Relaxed structures: P-4m2 HgCdTe2(100) [zincblende (110)] on I-42d CuInS2(110)

3 cells of HgCdTe2(100) on 2 of CuInS2(110), with [011] along [1-10]; the film is strained by −1.8% and −3.0% in the plane and +2.6% along its normal. The learned potential PET-MAD placed the film on the substrate, for up to three pairs of terminations. DFT then relaxed up to 6 Å on each side of the interface, with the rest of the substrate held and the rest of the film rigid, and the same atoms of each slab alone.

The strained slab of P-4m2 HgCdTe2(100) [zincblende (110)] alone (15 Cd, 15 Hg and 30 Te atoms), relaxed in r2SCAN+rVV10:
60
Lattice="4.4591 6.3681 0 -9.0945 6.3681 0 0 0 35.84" pbc="T T F"
Te -3.65 4.151 7.04
Te 0.868 4.152 7.04
Te -3.709 10.519 7.04
Cd -5.908 5.489 7.901
Cd -1.39 5.489 7.9
Cd 3.128 5.489 7.901
Hg -3.631 2.903 9.53
Hg 0.887 2.903 9.53
Hg -3.69 9.271 9.53
Te -1.369 1.175 9.73
Te -5.946 7.543 9.73
Te -1.427 7.542 9.73
Te -3.658 4.288 12.02
Te 0.859 4.288 12.02
Cd -5.92 5.934 12.017
Cd -1.402 5.934 12.017
Cd 3.116 5.934 12.017
Te -3.717 10.656 12.02
Te -1.334 1.084 14.38
Hg -3.59 2.756 14.386
Hg 0.928 2.756 14.386
Te -5.911 7.452 14.38
Te -1.393 7.452 14.38
Hg -3.649 9.124 14.386
Te -3.658 4.288 16.748
Te 0.859 4.288 16.748
Cd -5.92 5.934 16.745
Cd -1.402 5.934 16.745
Cd 3.116 5.934 16.745
Te -3.717 10.656 16.748
Te -1.334 1.084 19.108
Hg -3.59 2.756 19.114
Hg 0.928 2.756 19.114
Te -5.911 7.452 19.108
Te -1.393 7.452 19.108
Hg -3.649 9.124 19.114
Te -3.658 4.288 21.477
Te 0.859 4.288 21.477
Cd -5.92 5.934 21.473
Cd -1.402 5.934 21.473
Cd 3.116 5.934 21.473
Te -3.717 10.656 21.477
Te -1.334 1.084 23.836
Hg -3.59 2.756 23.842
Hg 0.928 2.756 23.842
Te -5.911 7.452 23.836
Te -1.393 7.452 23.836
Hg -3.649 9.124 23.842
Te -3.63 4.361 26.154
Te 0.888 4.361 26.154
Te -3.689 10.729 26.154
Cd -5.892 6.04 26.291
Cd -1.374 6.04 26.291
Cd 3.144 6.04 26.291
Hg 0.934 2.284 27.959
Hg -3.642 8.652 27.959
Hg 0.875 8.652 27.959
Te -5.909 7.297 28.81
Te -1.392 7.297 28.81
Te 3.126 7.297 28.81

The interface (15 Cd, 24 Cu, 15 Hg, 24 In, 48 S and 30 Te atoms), relaxed in r2SCAN+rVV10:
156
Lattice="4.4591 6.3681 0 -9.0945 6.3681 0 0 0 60.48" pbc="T T F"
S 1.046 3.769 7.392
S -1.272 10.137 7.392
S -1.075 0.843 7.516
S -3.393 7.211 7.516
In -5.427 5.997 8.124
In 1.35 5.997 8.124
Cu -0.854 2.984 8.192
Cu -3.172 9.352 8.192
Cu -4.719 3.312 9.374
Cu 2.058 3.312 9.374
S -2.435 3.916 9.461
In -9.027 6.399 9.541
In -2.251 6.399 9.541
S -4.753 10.284 9.461
S -6.765 7.344 9.681
S 0.012 7.344 9.681
S -5.639 4.064 11.367
S 1.138 4.064 11.367
In -1.183 3.179 11.476
Cu -5.688 6.367 11.476
Cu 1.089 6.367 11.476
In -3.501 9.547 11.476
S -3.504 7.072 11.601
S 3.273 7.072 11.601
S -6.908 7.072 13.313
S -0.131 7.072 13.313
Cu 0 0 13.426
In -4.547 3.184 13.426
In 2.229 3.184 13.426
Cu -2.318 6.368 13.426
S -2.231 4.072 13.538
S -4.549 10.441 13.538
S -1.072 0.888 15.256
S -3.39 7.256 15.256
Cu -1.159 3.184 15.369
In -5.706 6.368 15.369
In 1.071 6.368 15.369
Cu -3.477 9.552 15.369
S 1.028 3.888 15.482
S -1.29 10.256 15.482
S -2.36 3.888 17.2
S -4.678 10.256 17.2
In 0 0 17.313
Cu -4.547 3.184 17.313
Cu 2.23 3.184 17.313
In -2.318 6.368 17.313
S -6.778 7.256 17.425
S -0.001 7.257 17.425
S -5.619 4.072 19.143
S 1.157 4.073 19.143
In -1.159 3.184 19.256
Cu -5.706 6.368 19.256
Cu 1.071 6.368 19.256
In -3.477 9.552 19.256
S -3.519 7.072 19.369
S 3.257 7.072 19.369
S -6.908 7.072 21.087
S -0.131 7.072 21.087
Cu 0 0 21.2
In -4.547 3.184 21.2
In 2.23 3.184 21.2
Cu -2.318 6.368 21.2
S -2.231 4.072 21.312
S -4.549 10.441 21.312
S -1.072 0.888 23.03
S -3.39 7.256 23.03
Cu -1.159 3.184 23.143
In -5.706 6.368 23.143
In 1.071 6.368 23.143
Cu -3.477 9.552 23.143
S 1.028 3.888 23.256
S -1.29 10.256 23.256
S -4.793 10.3 24.846
S -2.321 3.833 24.949
In -0.027 0.023 25.101
Cu -4.503 3.159 25.064
In -2.307 6.297 25.058
Cu 2.132 3.208 25.187
S -6.807 7.275 25.222
S 0.005 7.229 25.25
In -3.42 9.51 26.714
S -5.621 4.119 26.829
S -3.626 7.079 27.025
In -1.135 3.175 27.051
S 1.184 4.101 27.091
Cu -5.905 6.394 27.198
Cu 1.004 6.398 27.194
S 3.264 7.066 27.208
Cu -8.555 6.269 28.444
Cu -2.013 6.368 28.388
S -2.44 4.212 28.814
S -4.245 10.394 28.805
In -0.241 9.627 28.973
S -0.096 7.165 29.081
In -6.593 9.681 29.11
S -6.713 7.215 29.193
Hg -8.195 6.03 31.205
Te -5.786 4.319 31.407
Hg 0.415 6.504 31.541
Te 2.853 4.758 31.597
Te -1.035 4.112 31.71
Hg -3.343 5.458 32.197
Te -7.966 7.402 33.778
Cd -5.953 9.352 33.806
Te -3.638 7.67 33.888
Cd -1.342 9.271 33.886
Te 0.975 7.733 33.966
Cd -1.015 2.771 34.079
Te -5.842 4.424 36.26
Te -1.324 4.424 36.26
Hg -8.098 6.096 36.266
Hg -3.58 6.096 36.266
Hg 0.938 6.096 36.266
Te -5.901 10.792 36.26
Cd -1.333 2.905 38.625
Te -8.166 7.628 38.628
Te -3.648 7.628 38.628
Te 0.87 7.628 38.628
Cd -5.91 9.273 38.625
Cd -1.392 9.273 38.625
Te -5.842 4.424 40.988
Te -1.324 4.424 40.988
Hg -8.098 6.096 40.994
Hg -3.58 6.096 40.994
Hg 0.938 6.096 40.994
Te -5.901 10.792 40.988
Cd -1.333 2.905 43.353
Te -8.166 7.628 43.356
Te -3.648 7.628 43.356
Te 0.87 7.628 43.356
Cd -5.91 9.273 43.353
Cd -1.392 9.273 43.353
Te -5.842 4.424 45.716
Te -1.324 4.424 45.716
Hg -8.098 6.096 45.722
Hg -3.58 6.096 45.722
Hg 0.938 6.096 45.722
Te -5.901 10.792 45.716
Cd -1.333 2.905 48.081
Te -8.166 7.628 48.085
Te -3.648 7.628 48.085
Te 0.87 7.628 48.085
Cd -5.91 9.273 48.081
Cd -1.392 9.273 48.081
Te -5.871 4.507 50.375
Te -1.353 4.507 50.375
Te -5.93 10.875 50.375
Hg -8.131 6.241 50.57
Hg -3.613 6.241 50.57
Hg 0.905 6.241 50.57
Cd -1.317 2.456 52.213
Cd -5.893 8.824 52.213
Cd -1.375 8.824 52.213
Te -8.155 7.467 53.074
Te -3.637 7.467 53.074
Te 0.881 7.467 53.074

The strained slab of P-4m2 HgCdTe2(100) [zincblende (110)] alone (15 Cd, 15 Hg and 30 Te atoms), relaxed in r2SCAN+rVV10:
60
Lattice="4.4591 6.3681 0 -9.0945 6.3681 0 0 0 35.84" pbc="T T F"
Te -5.846 4.319 7.047
Te -1.328 4.319 7.047
Te -5.905 10.687 7.047
Hg -3.583 5.647 7.905
Hg 0.935 5.647 7.905
Hg -3.642 12.015 7.904
Cd -1.312 3.033 9.532
Cd -5.889 9.402 9.532
Cd -1.371 9.402 9.532
Te 0.951 1.358 9.707
Te -3.626 7.726 9.707
Te 0.892 7.726 9.708
Te -5.846 4.446 11.998
Te -1.328 4.446 11.998
Hg -8.101 6.118 12.004
Hg -3.583 6.118 12.004
Hg 0.935 6.118 12.004
Te -5.905 10.814 11.998
Cd -1.337 2.927 14.363
Te -8.17 7.65 14.367
Te -3.652 7.65 14.367
Te 0.866 7.65 14.367
Cd -5.914 9.295 14.363
Cd -1.396 9.295 14.363
Te -5.846 4.446 16.727
Te -1.328 4.446 16.727
Hg -8.101 6.118 16.733
Hg -3.583 6.118 16.733
Hg 0.935 6.118 16.733
Te -5.905 10.814 16.727
Cd -1.337 2.927 19.092
Te -8.17 7.65 19.095
Te -3.652 7.65 19.095
Te 0.866 7.65 19.095
Cd -5.914 9.295 19.092
Cd -1.396 9.295 19.092
Te -5.846 4.446 21.455
Te -1.328 4.446 21.455
Hg -8.101 6.118 21.461
Hg -3.583 6.118 21.461
Hg 0.935 6.118 21.461
Te -5.905 10.814 21.455
Cd -1.337 2.927 23.82
Te -8.17 7.65 23.823
Te -3.652 7.65 23.823
Te 0.866 7.65 23.823
Cd -5.914 9.295 23.82
Cd -1.396 9.295 23.82
Te -5.875 4.529 26.114
Te -1.357 4.529 26.114
Te 3.161 4.529 26.114
Hg -8.134 6.263 26.308
Hg -3.616 6.263 26.308
Hg 0.901 6.263 26.308
Cd -1.32 2.478 27.951
Cd -5.897 8.846 27.951
Cd -1.379 8.846 27.951
Te -8.158 7.489 28.812
Te -3.64 7.489 28.812
Te 0.877 7.489 28.812
